Relaxed crystal structures

Mn2RhSn (I-4m2), relaxed in r2SCAN:
{"group": "I-4m2", "cell": {"a": 4.053, "c": 7.644}, "sites": [["Sn", "2a", 0, 0, 0], ["Mn", "2b", 0, 0, 0.5], ["Mn", "2c", 0, 0.5, 0.25], ["Rh", "2d", 0, 0.5, 0.75]]}

MnRhPtSn (I-4m2), relaxed in r2SCAN:
{"group": "I-4m2", "cell": {"a": 4.149, "c": 7.309}, "sites": [["Sn", "2a", 0, 0, 0], ["Mn", "2b", 0, 0, 0.5], ["Pt", "2c", 0, 0.5, 0.25], ["Rh", "2d", 0, 0.5, 0.75]]}
